Relaxed structures from a DFT study of SiCl3F adsorbed on Si-terminated CoSi2(111)

They can include metastable forms and reference structures, such as a clean host or a free molecule. Learned potentials proposed many of the starting structures, and made any amorphous part.

A slab (Cl3Co36FSi73), relaxed in rev-vdW-DF2 with the first 54 atoms held:
113
Lattice="11.3475 0 0 -5.6737 9.8272 0 0 0 30" pbc="T T F"
Si 0 2.184 6
Si 3.783 2.184 6
Si 7.565 2.184 6
Si -1.891 5.46 6
Si 1.891 5.46 6
Si 5.674 5.46 6
Si -3.782 8.735 6
Si 0 8.735 6
Si 3.783 8.735 6
Co 1.891 1.092 6.772
Co 5.674 1.092 6.772
Co 9.456 1.092 6.772
Co 0 4.368 6.772
Co 3.783 4.368 6.772
Co 7.565 4.368 6.772
Co -1.891 7.643 6.772
Co 1.891 7.643 6.772
Co 5.674 7.643 6.772
Si 0 0 7.544
Si 3.783 0 7.544
Si 7.565 0 7.544
Si -1.891 3.276 7.544
Si 1.891 3.276 7.544
Si 5.674 3.276 7.544
Si -3.783 6.552 7.544
Si 0 6.552 7.544
Si 3.783 6.552 7.544
Si 1.891 1.092 9.088
Si 5.674 1.092 9.088
Si 9.456 1.092 9.088
Si 0 4.368 9.088
Si 3.783 4.368 9.088
Si 7.565 4.368 9.088
Si -1.891 7.643 9.088
Si 1.891 7.643 9.088
Si 5.674 7.643 9.088
Co 0 0 9.861
Co 3.783 0 9.861
Co 7.565 0 9.861
Co -1.891 3.276 9.861
Co 1.891 3.276 9.861
Co 5.674 3.276 9.861
Co -3.783 6.552 9.861
Co 0 6.552 9.861
Co 3.783 6.552 9.861
Si 0 2.184 10.633
Si 3.783 2.184 10.633
Si 7.565 2.184 10.633
Si -1.891 5.46 10.633
Si 1.891 5.46 10.633
Si 5.674 5.46 10.633
Si -3.782 8.735 10.633
Si 0 8.735 10.633
Si 3.783 8.735 10.633
Si -1.854 3.253 12.193
Si 1.928 3.255 12.194
Si 5.71 3.253 12.193
Si -3.746 6.53 12.193
Si 0.038 6.531 12.193
Si 3.818 6.53 12.193
Si -5.638 9.807 12.193
Si -1.854 9.807 12.193
Si 1.928 9.806 12.193
Co 0.034 2.164 12.939
Co 3.815 2.165 12.939
Co 7.598 2.163 12.937
Co -1.856 5.439 12.936
Co 1.925 5.44 12.939
Co 5.706 5.439 12.937
Co -3.749 8.718 12.937
Co 0.035 8.717 12.937
Co 3.815 8.717 12.937
Si 1.919 1.076 13.716
Si 5.702 1.076 13.715
Si 9.485 1.076 13.715
Si 0.029 4.351 13.715
Si 3.81 4.351 13.716
Si 7.593 4.351 13.707
Si -1.862 7.627 13.707
Si 1.92 7.627 13.715
Si 5.701 7.627 13.707
Si 0.03 2.166 15.258
Si 3.812 2.167 15.258
Si 7.595 2.164 15.255
Si -1.858 5.44 15.254
Si 1.921 5.442 15.258
Si 5.701 5.441 15.255
Si -3.752 8.721 15.255
Si 0.032 8.719 15.255
Si 3.81 8.719 15.255
Co 1.92 1.075 16.022
Co 5.702 1.075 16.018
Co 9.485 1.076 16.019
Co 7.594 4.349 16.005
Co 0.029 4.35 16.019
Co 3.811 4.351 16.021
Co -1.861 7.627 16.005
Co 1.919 7.626 16.019
Co 5.7 7.628 16.006
Si -1.87 3.264 16.699
Si 1.914 3.262 16.701
Si 5.699 3.263 16.696
Si -3.759 6.538 16.666
Si 0.02 6.538 16.699
Si 3.807 6.539 16.698
Si -5.651 9.811 16.698
Si -1.867 9.811 16.696
Si 1.914 9.814 16.699
F -2.438 5.654 19.866
Cl 5.973 5.484 20.044
Cl -3.641 8.337 20.062
Si -3.642 6.381 20.605
Cl -3.359 6.197 22.604

A slab (Cl3Co36FSi73), relaxed in rev-vdW-DF2 with the first 54 atoms held:
113
Lattice="11.3475 0 0 -5.6737 9.8272 0 0 0 30" pbc="T T F"
Si 0 2.184 6
Si 3.783 2.184 6
Si 7.565 2.184 6
Si -1.891 5.46 6
Si 1.891 5.46 6
Si 5.674 5.46 6
Si -3.782 8.735 6
Si 0 8.735 6
Si 3.783 8.735 6
Co 1.891 1.092 6.772
Co 5.674 1.092 6.772
Co 9.456 1.092 6.772
Co 0 4.368 6.772
Co 3.783 4.368 6.772
Co 7.565 4.368 6.772
Co -1.891 7.643 6.772
Co 1.891 7.643 6.772
Co 5.674 7.643 6.772
Si 0 0 7.544
Si 3.783 0 7.544
Si 7.565 0 7.544
Si -1.891 3.276 7.544
Si 1.891 3.276 7.544
Si 5.674 3.276 7.544
Si -3.783 6.552 7.544
Si 0 6.552 7.544
Si 3.783 6.552 7.544
Si 1.891 1.092 9.088
Si 5.674 1.092 9.088
Si 9.456 1.092 9.088
Si 0 4.368 9.088
Si 3.783 4.368 9.088
Si 7.565 4.368 9.088
Si -1.891 7.643 9.088
Si 1.891 7.643 9.088
Si 5.674 7.643 9.088
Co 0 0 9.861
Co 3.783 0 9.861
Co 7.565 0 9.861
Co -1.891 3.276 9.861
Co 1.891 3.276 9.861
Co 5.674 3.276 9.861
Co -3.783 6.552 9.861
Co 0 6.552 9.861
Co 3.783 6.552 9.861
Si 0 2.184 10.633
Si 3.783 2.184 10.633
Si 7.565 2.184 10.633
Si -1.891 5.46 10.633
Si 1.891 5.46 10.633
Si 5.674 5.46 10.633
Si -3.782 8.735 10.633
Si 0 8.735 10.633
Si 3.783 8.735 10.633
Si -1.855 3.255 12.193
Si 1.927 3.254 12.193
Si 5.71 3.255 12.193
Si -3.746 6.531 12.193
Si 0.036 6.53 12.194
Si 3.819 6.53 12.193
Si -5.636 9.807 12.193
Si -1.856 9.807 12.193
Si 1.928 9.807 12.194
Co 0.033 2.165 12.938
Co 3.815 2.165 12.938
Co 7.598 2.166 12.938
Co -1.859 5.44 12.938
Co 1.924 5.439 12.937
Co 5.707 5.44 12.938
Co -3.749 8.716 12.938
Co 0.032 8.717 12.936
Co 3.817 8.717 12.937
Si 1.919 1.076 13.715
Si 5.702 1.076 13.713
Si 9.484 1.076 13.714
Si 0.027 4.352 13.713
Si 3.811 4.352 13.713
Si 7.593 4.352 13.715
Si -1.864 7.627 13.713
Si 1.919 7.627 13.706
Si 5.702 7.627 13.713
Si 0.03 2.167 15.257
Si 3.811 2.167 15.257
Si 7.594 2.168 15.256
Si -1.863 5.442 15.256
Si 1.921 5.441 15.255
Si 5.704 5.442 15.256
Si -3.753 8.719 15.257
Si 0.028 8.719 15.255
Si 3.813 8.719 15.255
Co 1.919 1.076 16.018
Co 5.701 1.077 16.015
Co 9.484 1.077 16.016
Co 0.027 4.351 16.016
Co 3.811 4.351 16.016
Co 7.593 4.352 16.018
Co -1.864 7.627 16.016
Co 1.919 7.628 16.003
Co 5.702 7.627 16.015
Si -1.869 3.263 16.699
Si 1.914 3.263 16.698
Si 5.696 3.263 16.699
Si -3.76 6.539 16.699
Si 0.024 6.54 16.689
Si 3.804 6.539 16.689
Si -5.652 9.814 16.698
Si -1.869 9.814 16.698
Si 1.913 9.813 16.689
Cl 1.871 5.695 19.986
Cl 3.613 8.544 19.985
Cl 0.275 8.628 19.99
Si 1.921 7.622 20.623
F 1.923 7.621 22.21

A slab (Cl3Co36FSi73), relaxed in rev-vdW-DF2 with the first 54 atoms held:
113
Lattice="11.3475 0 0 -5.6737 9.8272 0 0 0 30" pbc="T T F"
Si 0 2.184 6
Si 3.783 2.184 6
Si 7.565 2.184 6
Si -1.891 5.46 6
Si 1.891 5.46 6
Si 5.674 5.46 6
Si -3.782 8.735 6
Si 0 8.735 6
Si 3.783 8.735 6
Co 1.891 1.092 6.772
Co 5.674 1.092 6.772
Co 9.456 1.092 6.772
Co 0 4.368 6.772
Co 3.783 4.368 6.772
Co 7.565 4.368 6.772
Co -1.891 7.643 6.772
Co 1.891 7.643 6.772
Co 5.674 7.643 6.772
Si 0 0 7.544
Si 3.783 0 7.544
Si 7.565 0 7.544
Si -1.891 3.276 7.544
Si 1.891 3.276 7.544
Si 5.674 3.276 7.544
Si -3.783 6.552 7.544
Si 0 6.552 7.544
Si 3.783 6.552 7.544
Si 1.891 1.092 9.088
Si 5.674 1.092 9.088
Si 9.456 1.092 9.088
Si 0 4.368 9.088
Si 3.783 4.368 9.088
Si 7.565 4.368 9.088
Si -1.891 7.643 9.088
Si 1.891 7.643 9.088
Si 5.674 7.643 9.088
Co 0 0 9.861
Co 3.783 0 9.861
Co 7.565 0 9.861
Co -1.891 3.276 9.861
Co 1.891 3.276 9.861
Co 5.674 3.276 9.861
Co -3.783 6.552 9.861
Co 0 6.552 9.861
Co 3.783 6.552 9.861
Si 0 2.184 10.633
Si 3.783 2.184 10.633
Si 7.565 2.184 10.633
Si -1.891 5.46 10.633
Si 1.891 5.46 10.633
Si 5.674 5.46 10.633
Si -3.782 8.735 10.633
Si 0 8.735 10.633
Si 3.783 8.735 10.633
Si -1.855 3.255 12.193
Si 1.927 3.254 12.193
Si 5.71 3.255 12.193
Si -3.746 6.531 12.193
Si 0.036 6.53 12.193
Si 3.819 6.53 12.193
Si -5.637 9.807 12.193
Si -1.856 9.807 12.193
Si 1.927 9.807 12.193
Co 0.033 2.165 12.938
Co 3.815 2.165 12.938
Co 7.598 2.166 12.938
Co -1.859 5.44 12.938
Co 1.924 5.439 12.936
Co 5.707 5.441 12.938
Co -3.749 8.717 12.938
Co 0.032 8.717 12.937
Co 3.817 8.717 12.937
Si 1.919 1.076 13.715
Si 5.702 1.076 13.713
Si 9.484 1.077 13.713
Si 0.027 4.352 13.714
Si 3.81 4.352 13.713
Si 7.593 4.352 13.714
Si -1.864 7.627 13.713
Si 1.919 7.627 13.706
Si 5.702 7.627 13.713
Si 0.03 2.167 15.257
Si 3.811 2.167 15.257
Si 7.594 2.168 15.256
Si -1.863 5.443 15.256
Si 1.92 5.441 15.255
Si 5.704 5.443 15.256
Si -3.753 8.72 15.257
Si 0.028 8.72 15.255
Si 3.813 8.72 15.255
Co 1.919 1.077 16.019
Co 5.701 1.077 16.015
Co 9.484 1.077 16.016
Co 0.027 4.351 16.017
Co 3.811 4.351 16.016
Co 7.593 4.352 16.018
Co -1.864 7.628 16.016
Co 1.919 7.628 16.004
Co 5.702 7.628 16.015
Si -1.869 3.263 16.698
Si 1.913 3.265 16.7
Si 5.696 3.263 16.698
Si -3.76 6.539 16.698
Si 0.024 6.539 16.689
Si 3.803 6.539 16.689
Si -5.652 9.815 16.698
Si -1.869 9.815 16.698
Si 1.913 9.814 16.688
F 1.927 6.139 19.802
Cl 0.259 8.561 20
Cl 3.599 8.56 19.99
Si 1.93 7.545 20.543
Cl 1.936 7.204 22.541

A slab (Cl3Co36FSi73), relaxed in rev-vdW-DF2 with the first 54 atoms held:
113
Lattice="11.3475 0 0 -5.6737 9.8272 0 0 0 30" pbc="T T F"
Si 0 2.184 6
Si 3.783 2.184 6
Si 7.565 2.184 6
Si -1.891 5.46 6
Si 1.891 5.46 6
Si 5.674 5.46 6
Si -3.782 8.735 6
Si 0 8.735 6
Si 3.783 8.735 6
Co 1.891 1.092 6.772
Co 5.674 1.092 6.772
Co 9.456 1.092 6.772
Co 0 4.368 6.772
Co 3.783 4.368 6.772
Co 7.565 4.368 6.772
Co -1.891 7.643 6.772
Co 1.891 7.643 6.772
Co 5.674 7.643 6.772
Si 0 0 7.544
Si 3.783 0 7.544
Si 7.565 0 7.544
Si -1.891 3.276 7.544
Si 1.891 3.276 7.544
Si 5.674 3.276 7.544
Si -3.783 6.552 7.544
Si 0 6.552 7.544
Si 3.783 6.552 7.544
Si 1.891 1.092 9.088
Si 5.674 1.092 9.088
Si 9.456 1.092 9.088
Si 0 4.368 9.088
Si 3.783 4.368 9.088
Si 7.565 4.368 9.088
Si -1.891 7.643 9.088
Si 1.891 7.643 9.088
Si 5.674 7.643 9.088
Co 0 0 9.861
Co 3.783 0 9.861
Co 7.565 0 9.861
Co -1.891 3.276 9.861
Co 1.891 3.276 9.861
Co 5.674 3.276 9.861
Co -3.783 6.552 9.861
Co 0 6.552 9.861
Co 3.783 6.552 9.861
Si 0 2.184 10.633
Si 3.783 2.184 10.633
Si 7.565 2.184 10.633
Si -1.891 5.46 10.633
Si 1.891 5.46 10.633
Si 5.674 5.46 10.633
Si -3.782 8.735 10.633
Si 0 8.735 10.633
Si 3.783 8.735 10.633
Si -1.855 3.255 12.194
Si 1.929 3.255 12.193
Si 5.708 3.255 12.193
Si -3.747 6.532 12.193
Si 0.037 6.532 12.193
Si 3.818 6.53 12.193
Si -5.637 9.805 12.193
Si -1.855 9.806 12.194
Si 1.927 9.805 12.193
Co 0.035 2.164 12.937
Co 3.815 2.164 12.939
Co 7.596 2.163 12.936
Co -1.858 5.442 12.936
Co 1.925 5.441 12.937
Co 5.705 5.441 12.937
Co -3.749 8.716 12.94
Co 0.032 8.716 12.94
Co 3.815 8.714 12.937
Si 1.92 1.075 13.717
Si 5.7 1.075 13.716
Si 9.484 1.075 13.707
Si 0.028 4.352 13.707
Si 3.81 4.351 13.715
Si 7.592 4.352 13.707
Si -1.864 7.628 13.717
Si 1.918 7.627 13.715
Si 5.702 7.627 13.715
Si 0.032 2.165 15.255
Si 3.811 2.167 15.258
Si 7.591 2.165 15.255
Si -1.862 5.446 15.255
Si 1.922 5.444 15.255
Si 5.701 5.444 15.255
Si -3.753 8.718 15.258
Si 0.028 8.718 15.258
Si 3.811 8.716 15.255
Co 1.919 1.076 16.021
Co 5.701 1.076 16.022
Co 9.483 1.073 16.004
Co 0.029 4.353 16.005
Co 3.81 4.351 16.018
Co 7.59 4.353 16.004
Co -1.864 7.627 16.022
Co 1.918 7.627 16.019
Co 5.701 7.627 16.018
Si -1.869 3.263 16.67
Si 1.911 3.264 16.698
Si 5.697 3.264 16.697
Si -3.761 6.536 16.697
Si 0.022 6.536 16.698
Si 3.804 6.538 16.7
Si -5.654 9.815 16.697
Si -1.87 9.814 16.702
Si 1.915 9.815 16.697
Cl -0.204 2.287 20.035
Cl 7.806 2.284 20.025
Cl -1.875 5.176 20.029
Si -1.875 3.249 20.669
F 9.467 3.249 22.256

A slab (Cl3Co36FSi73), relaxed in rev-vdW-DF2 with the first 54 atoms held:
113
Lattice="11.3475 0 0 -5.6737 9.8272 0 0 0 30" pbc="T T F"
Si 0 2.184 6
Si 3.783 2.184 6
Si 7.565 2.184 6
Si -1.891 5.46 6
Si 1.891 5.46 6
Si 5.674 5.46 6
Si -3.782 8.735 6
Si 0 8.735 6
Si 3.783 8.735 6
Co 1.891 1.092 6.772
Co 5.674 1.092 6.772
Co 9.456 1.092 6.772
Co 0 4.368 6.772
Co 3.783 4.368 6.772
Co 7.565 4.368 6.772
Co -1.891 7.643 6.772
Co 1.891 7.643 6.772
Co 5.674 7.643 6.772
Si 0 0 7.544
Si 3.783 0 7.544
Si 7.565 0 7.544
Si -1.891 3.276 7.544
Si 1.891 3.276 7.544
Si 5.674 3.276 7.544
Si -3.783 6.552 7.544
Si 0 6.552 7.544
Si 3.783 6.552 7.544
Si 1.891 1.092 9.088
Si 5.674 1.092 9.088
Si 9.456 1.092 9.088
Si 0 4.368 9.088
Si 3.783 4.368 9.088
Si 7.565 4.368 9.088
Si -1.891 7.643 9.088
Si 1.891 7.643 9.088
Si 5.674 7.643 9.088
Co 0 0 9.861
Co 3.783 0 9.861
Co 7.565 0 9.861
Co -1.891 3.276 9.861
Co 1.891 3.276 9.861
Co 5.674 3.276 9.861
Co -3.783 6.552 9.861
Co 0 6.552 9.861
Co 3.783 6.552 9.861
Si 0 2.184 10.633
Si 3.783 2.184 10.633
Si 7.565 2.184 10.633
Si -1.891 5.46 10.633
Si 1.891 5.46 10.633
Si 5.674 5.46 10.633
Si -3.782 8.735 10.633
Si 0 8.735 10.633
Si 3.783 8.735 10.633
Si -1.855 3.255 12.194
Si 1.927 3.254 12.193
Si 5.71 3.254 12.193
Si -3.745 6.531 12.193
Si 0.035 6.531 12.193
Si 3.819 6.53 12.194
Si -5.637 9.807 12.193
Si -1.855 9.806 12.193
Si 1.927 9.807 12.193
Co 0.033 2.165 12.939
Co 3.815 2.163 12.937
Co 7.598 2.165 12.939
Co -1.858 5.44 12.939
Co 1.923 5.44 12.936
Co 5.708 5.44 12.937
Co -3.748 8.717 12.937
Co 0.032 8.717 12.937
Co 3.816 8.718 12.936
Si 1.919 1.076 13.715
Si 5.702 1.076 13.715
Si 9.484 1.077 13.715
Si 0.027 4.351 13.716
Si 3.81 4.351 13.706
Si 7.593 4.351 13.716
Si -1.864 7.627 13.715
Si 1.919 7.628 13.708
Si 5.702 7.628 13.708
Si 0.029 2.167 15.258
Si 3.812 2.164 15.255
Si 7.594 2.167 15.258
Si -1.862 5.442 15.258
Si 1.918 5.441 15.255
Si 5.706 5.441 15.255
Si -3.752 8.719 15.255
Si 0.028 8.719 15.255
Si 3.812 8.722 15.254
Co 1.918 1.075 16.019
Co 5.702 1.075 16.018
Co 9.484 1.076 16.019
Co 3.81 4.349 16.003
Co 0.028 4.352 16.021
Co 7.593 4.351 16.02
Co -1.864 7.627 16.018
Co 1.917 7.628 16.007
Co 5.703 7.628 16.007
Si -1.869 3.263 16.7
Si 1.916 3.263 16.695
Si 5.694 3.263 16.695
Si -3.762 6.54 16.697
Si 0.024 6.54 16.698
Si 3.805 6.539 16.669
Si -5.653 9.812 16.699
Si -1.869 9.814 16.699
Si 1.914 9.812 16.699
F 3.866 7.878 19.947
Cl 5.521 5.443 20.026
Cl 2.18 5.464 20.039
Si 3.859 6.442 20.627
Cl 3.868 6.694 22.639
